Relaxed surfaces of CrNbMo2O10 (Pmn21)

Miller indices refer to the conventional cell with roughly a = 5.6 Å, b = 12.1 Å, c = 7.0 Å. A slab's termination, or an adsorbate's site, needn't be the most stable one. Unless it was free, the lattice is the bulk crystal's, which may come from another functional.

A (010) slab with OH added as an adsorbate (4 Cr, 1 H, 8 Mo, 4 Nb and 41 O atoms, net moment 1 μB), relaxed in r2SCAN+U with the first 16 atoms held:
58
Lattice="7.0506 0 0 0 11.1976 0 0 0 28.0879" pbc="T T F"
O 3.498 0.134 6.257
O 3.493 5.712 6.256
Mo 3.2 5.558 7.905
Mo 3.195 11.16 7.903
O 2.374 4.003 8.194
O 2.363 9.603 8.169
O 2.212 1.326 8.466
O 2.217 6.927 8.458
O 4.791 5.574 8.818
O 4.779 11.166 8.826
Cr 1.251 2.824 9.229
Cr 1.251 8.423 9.217
O 0.142 9.921 9.644
O 0.145 4.323 9.651
O 6.962 1.569 9.763
O 6.97 7.167 9.766
Nb 6.131 5.645 10.25
Nb 6.132 0.042 10.263
O 2.256 2.9 10.819
O 2.266 8.467 10.795
O 4.847 4.097 11.234
O 4.832 9.691 11.229
O 4.582 1.266 11.301
O 4.613 6.854 11.331
Mo 3.797 2.778 11.687
Mo 3.796 8.365 11.683
O 7.028 5.635 12.126
O 6.935 0.048 12.164
O 3.467 2.86 13.439
O 3.416 8.46 13.417
Mo 0.219 0.009 13.926
Mo 0.27 5.578 13.876
O 1.298 1.331 14.345
O 1.096 4.087 14.299
O 1.003 9.686 14.346
O 1.265 6.928 14.354
O 5.753 5.671 14.704
O 5.768 0.178 14.816
Nb 2.612 2.845 15.299
Nb 2.593 8.473 15.304
O 3.463 4.35 15.812
O 3.449 9.985 15.764
O 3.715 1.507 15.886
O 3.657 7.129 15.876
Cr 4.778 5.651 16.312
Cr 4.64 0.052 16.551
O 1.319 2.76 16.77
O 1.329 8.362 16.818
O 5.843 9.793 16.87
O 5.805 4.176 17.065
O 5.893 6.874 17.306
O 5.901 1.264 17.415
Mo 6.727 8.426 17.587
Mo 6.76 2.804 17.656
O 3.786 11.065 18.072
H 4.233 0.361 18.778
O 6.874 8.66 19.247
O 7.039 2.999 19.306

A (010) slab with O added as an adsorbate (4 Cr, 8 Mo, 4 Nb and 41 O atoms, net moment 2 μB), relaxed in r2SCAN+U with the first 16 atoms held:
57
Lattice="7.0506 0 0 0 11.1976 0 0 0 28.0879" pbc="T T F"
O 3.498 0.134 6.257
O 3.493 5.712 6.256
Mo 3.2 5.558 7.905
Mo 3.195 11.16 7.903
O 2.374 4.003 8.194
O 2.363 9.603 8.169
O 2.212 1.326 8.466
O 2.217 6.927 8.458
O 4.791 5.574 8.818
O 4.779 11.166 8.826
Cr 1.251 2.824 9.229
Cr 1.251 8.423 9.217
O 0.142 9.921 9.644
O 0.145 4.323 9.651
O 6.962 1.569 9.763
O 6.97 7.167 9.766
Nb 6.135 0.044 10.263
Nb 6.131 5.645 10.251
O 2.263 2.907 10.815
O 2.267 8.465 10.801
O 4.824 9.696 11.243
O 4.583 1.274 11.303
O 4.846 4.106 11.265
O 4.615 6.864 11.333
Mo 3.793 2.779 11.698
Mo 3.793 8.369 11.695
O 6.963 0.052 12.127
O 7.034 5.646 12.128
O 3.431 2.828 13.447
O 3.422 8.453 13.44
Mo 0.207 0.004 13.901
Mo 0.238 5.6 13.884
O 1.068 4.123 14.331
O 1.057 9.701 14.321
O 1.207 1.387 14.379
O 1.216 6.963 14.379
O 5.748 0.065 14.721
O 5.699 5.678 14.676
Nb 2.565 2.809 15.302
Nb 2.558 8.484 15.295
O 3.447 4.31 15.804
O 3.461 9.985 15.817
O 3.605 1.443 15.925
O 3.577 7.11 15.887
Cr 4.728 5.638 16.286
Cr 4.468 0.027 16.77
O 1.29 2.793 16.81
O 1.276 8.449 16.8
O 5.729 9.825 17.031
O 5.775 4.187 17.053
O 5.863 1.238 17.186
O 5.868 6.892 17.233
Mo 6.692 2.772 17.598
Mo 6.684 8.429 17.603
O 3.727 11.195 18.114
O 6.874 2.86 19.267
O 6.88 8.532 19.269

A (010) slab with O2H added as an adsorbate (4 Cr, 1 H, 8 Mo, 4 Nb and 42 O atoms, net moment 1 μB), relaxed in r2SCAN+U with the first 16 atoms held:
59
Lattice="7.0506 0 0 0 11.1976 0 0 0 28.0879" pbc="T T F"
O 3.498 0.134 6.257
O 3.493 5.712 6.256
Mo 3.2 5.558 7.905
Mo 3.195 11.16 7.903
O 2.374 4.003 8.194
O 2.363 9.603 8.169
O 2.212 1.326 8.466
O 2.217 6.927 8.458
O 4.791 5.574 8.818
O 4.779 11.166 8.826
Cr 1.251 2.824 9.229
Cr 1.251 8.423 9.217
O 0.142 9.921 9.644
O 0.145 4.323 9.651
O 6.962 1.569 9.763
O 6.97 7.167 9.766
Nb 6.128 5.645 10.249
Nb 6.131 0.043 10.258
O 2.246 2.886 10.827
O 2.253 8.488 10.81
O 4.831 4.094 11.221
O 4.838 9.691 11.224
O 4.587 1.263 11.298
O 4.589 6.858 11.288
Mo 3.794 2.771 11.688
Mo 3.796 8.368 11.677
O 6.953 5.647 12.147
O 6.957 0.057 12.151
O 3.482 2.845 13.441
O 3.483 8.432 13.428
Mo 0.286 5.57 13.882
Mo 0.258 11.171 13.903
O 1.1 4.061 14.234
O 1.346 6.891 14.3
O 1.075 9.658 14.26
O 1.301 1.303 14.363
O 5.796 0.066 14.805
O 5.841 5.685 14.831
Nb 2.627 2.854 15.311
Nb 2.623 8.433 15.291
O 3.48 4.369 15.81
O 3.453 9.95 15.78
O 3.669 1.531 15.938
O 3.685 7.12 15.932
Cr 4.732 0.021 16.44
Cr 4.79 5.633 16.394
O 1.259 8.341 16.724
O 1.279 2.837 16.752
O 5.767 9.717 17.129
O 5.74 4.152 17.215
O 5.954 1.227 17.366
O 5.886 6.815 17.481
Mo 6.759 2.777 17.685
Mo 6.756 8.362 17.68
O 2.431 11.149 18.236
O 3.752 11.151 18.301
H 2.15 11.055 19.17
O 0.054 2.855 19.339
O 0.09 8.601 19.312

A (010) slab with O2H added as an adsorbate (4 Cr, 1 H, 8 Mo, 4 Nb and 42 O atoms, net moment 1 μB), relaxed in r2SCAN+U with the first 16 atoms held:
59
Lattice="7.0506 0 0 0 11.1976 0 0 0 28.0879" pbc="T T F"
O 3.498 0.134 6.257
O 3.493 5.712 6.256
Mo 3.2 5.558 7.905
Mo 3.195 11.16 7.903
O 2.374 4.003 8.194
O 2.363 9.603 8.169
O 2.212 1.326 8.466
O 2.217 6.927 8.458
O 4.791 5.574 8.818
O 4.779 11.166 8.826
Cr 1.251 2.824 9.229
Cr 1.251 8.423 9.217
O 0.142 9.921 9.644
O 0.145 4.323 9.651
O 6.962 1.569 9.763
O 6.97 7.167 9.766
Nb 6.129 5.644 10.249
Nb 6.13 0.043 10.26
O 2.254 2.894 10.819
O 2.26 8.481 10.803
O 4.843 4.094 11.236
O 4.839 9.688 11.226
O 4.582 1.259 11.294
O 4.595 6.854 11.311
Mo 3.796 2.771 11.685
Mo 3.796 8.367 11.682
O 6.988 5.657 12.134
O 6.941 0.059 12.168
O 3.461 2.833 13.432
O 3.452 8.452 13.426
Mo 0.278 5.594 13.877
Mo 0.212 11.193 13.928
O 1.102 4.098 14.259
O 1.301 6.934 14.33
O 1.048 9.697 14.313
O 1.231 1.342 14.395
O 5.735 0.072 14.811
O 5.797 5.684 14.768
Nb 2.617 2.858 15.305
Nb 2.613 8.458 15.302
O 3.485 4.367 15.79
O 3.462 9.968 15.779
O 3.656 1.525 15.913
O 3.674 7.128 15.908
Cr 4.786 5.64 16.353
Cr 4.708 0.033 16.498
O 1.314 2.875 16.79
O 1.302 8.368 16.782
O 5.791 9.738 17.082
O 5.753 4.164 17.168
O 5.991 1.241 17.281
O 5.904 6.833 17.396
Mo 6.765 2.794 17.664
Mo 6.755 8.377 17.669
O 3.718 0.02 18.096
O 4.459 11.043 19.217
O 7.031 2.869 19.331
O 7.032 8.56 19.326
H 3.78 11.074 19.916

A (010) slab with O2H added as an adsorbate (4 Cr, 1 H, 8 Mo, 4 Nb and 42 O atoms, net moment 1 μB), relaxed in r2SCAN+U with the first 16 atoms held:
59
Lattice="7.0506 0 0 0 11.1976 0 0 0 28.0879" pbc="T T F"
O 3.498 0.134 6.257
O 3.493 5.712 6.256
Mo 3.2 5.558 7.905
Mo 3.195 11.16 7.903
O 2.374 4.003 8.194
O 2.363 9.603 8.169
O 2.212 1.326 8.466
O 2.217 6.927 8.458
O 4.791 5.574 8.818
O 4.779 11.166 8.826
Cr 1.251 2.824 9.229
Cr 1.251 8.423 9.217
O 0.142 9.921 9.644
O 0.145 4.323 9.651
O 6.962 1.569 9.763
O 6.97 7.167 9.766
Nb 6.129 5.645 10.249
Nb 6.13 0.042 10.26
O 2.247 2.893 10.825
O 2.252 8.479 10.808
O 4.842 4.089 11.217
O 4.834 9.683 11.218
O 4.577 1.256 11.288
O 4.589 6.849 11.3
Mo 3.797 2.771 11.679
Mo 3.794 8.363 11.678
O 6.971 5.654 12.14
O 6.926 0.049 12.17
O 3.491 2.846 13.431
O 3.466 8.439 13.425
Mo 0.288 5.585 13.879
Mo 0.238 11.188 13.923
O 1.14 4.098 14.236
O 1.302 6.933 14.322
O 1.087 9.698 14.297
O 1.273 1.338 14.352
O 5.789 0.071 14.849
O 5.823 5.647 14.8
Nb 2.634 2.855 15.295
Nb 2.628 8.445 15.304
O 3.501 4.349 15.816
O 3.498 9.941 15.787
O 3.678 1.517 15.9
O 3.677 7.103 15.906
Cr 4.798 5.634 16.379
Cr 4.707 0.041 16.506
O 1.286 2.846 16.737
O 1.306 8.369 16.768
O 5.804 9.75 17.109
O 5.758 4.177 17.243
O 5.964 1.252 17.331
O 5.903 6.844 17.403
Mo 6.776 2.79 17.68
Mo 6.767 8.381 17.674
O 3.697 11.158 18.096
O 3.516 1.149 18.715
O 0.096 2.836 19.331
O 0.017 8.556 19.327
H 2.966 0.905 19.485

A (010) slab with O2H added as an adsorbate (4 Cr, 1 H, 8 Mo, 4 Nb and 42 O atoms, net moment 1 μB), relaxed in r2SCAN+U with the first 16 atoms held:
59
Lattice="7.0506 0 0 0 11.1976 0 0 0 28.0879" pbc="T T F"
O 3.498 0.134 6.257
O 3.493 5.712 6.256
Mo 3.2 5.558 7.905
Mo 3.195 11.16 7.903
O 2.374 4.003 8.194
O 2.363 9.603 8.169
O 2.212 1.326 8.466
O 2.217 6.927 8.458
O 4.791 5.574 8.818
O 4.779 11.166 8.826
Cr 1.251 2.824 9.229
Cr 1.251 8.423 9.217
O 0.142 9.921 9.644
O 0.145 4.323 9.651
O 6.962 1.569 9.763
O 6.97 7.167 9.766
Nb 6.127 5.644 10.248
Nb 6.132 0.043 10.26
O 2.245 2.889 10.826
O 2.252 8.484 10.808
O 4.835 4.086 11.224
O 4.839 9.682 11.208
O 4.577 1.252 11.285
O 4.585 6.851 11.298
Mo 3.793 2.763 11.682
Mo 3.796 8.367 11.673
O 6.948 5.65 12.145
O 6.938 0.055 12.167
O 3.481 2.818 13.435
O 3.477 8.463 13.422
Mo 0.303 5.583 13.874
Mo 0.219 11.185 13.926
O 1.138 4.085 14.217
O 1.356 6.916 14.273
O 1.054 9.686 14.303
O 1.249 1.329 14.385
O 5.744 0.073 14.812
O 5.87 5.683 14.842
Nb 2.627 2.858 15.302
Nb 2.627 8.438 15.288
O 3.51 4.359 15.786
O 3.455 9.958 15.786
O 3.653 1.515 15.929
O 3.7 7.121 15.899
Cr 4.8 5.635 16.392
Cr 4.691 0.025 16.486
O 1.288 2.902 16.745
O 1.284 8.291 16.726
O 5.814 9.726 17.034
O 5.728 4.16 17.25
O 5.994 1.232 17.284
O 5.871 6.836 17.478
Mo 6.767 2.781 17.67
Mo 6.762 8.373 17.653
O 2.465 11.169 18.105
O 3.818 11.161 18.152
H 2.221 11.087 19.047
O 0.058 2.804 19.325
O 0.063 8.648 19.285

A (010) slab (4 Cr, 8 Mo, 4 Nb and 40 O atoms), relaxed in r2SCAN+U with the first 16 atoms held:
56
Lattice="7.0506 0 0 0 11.1976 0 0 0 28.0879" pbc="T T F"
O 3.498 0.134 6.257
O 3.493 5.712 6.256
Mo 3.2 5.558 7.905
Mo 3.195 11.16 7.903
O 2.374 4.003 8.194
O 2.363 9.603 8.169
O 2.212 1.326 8.466
O 2.217 6.927 8.458
O 4.791 5.574 8.818
O 4.779 11.166 8.826
Cr 1.251 2.824 9.229
Cr 1.251 8.423 9.217
O 0.142 9.921 9.644
O 0.145 4.323 9.651
O 6.962 1.569 9.763
O 6.97 7.167 9.766
Nb 6.128 0.043 10.252
Nb 6.13 5.645 10.252
O 2.256 2.879 10.824
O 2.263 8.49 10.806
O 4.836 4.096 11.232
O 4.841 9.695 11.241
O 4.597 1.262 11.314
O 4.596 6.862 11.308
Mo 3.798 2.771 11.697
Mo 3.797 8.371 11.692
O 6.983 0.046 12.133
O 6.982 5.65 12.136
O 3.476 2.854 13.446
O 3.459 8.443 13.438
Mo 0.27 5.569 13.881
Mo 0.275 11.171 13.878
O 1.328 1.295 14.32
O 1.076 4.059 14.252
O 1.311 6.892 14.339
O 1.073 9.659 14.258
O 5.797 0.097 14.771
O 5.785 5.674 14.766
Nb 2.603 2.843 15.322
Nb 2.603 8.443 15.321
O 3.43 4.37 15.815
O 3.439 9.969 15.804
O 3.67 1.526 15.932
O 3.672 7.125 15.927
Cr 4.774 0.025 16.355
Cr 4.772 5.622 16.356
O 1.246 2.76 16.739
O 1.26 8.369 16.752
O 5.73 4.119 17.115
O 5.737 9.719 17.104
O 5.887 1.196 17.41
O 5.895 6.797 17.395
Mo 6.717 2.754 17.671
Mo 6.721 8.356 17.668
O 7.029 2.925 19.316
O 7.017 8.523 19.315
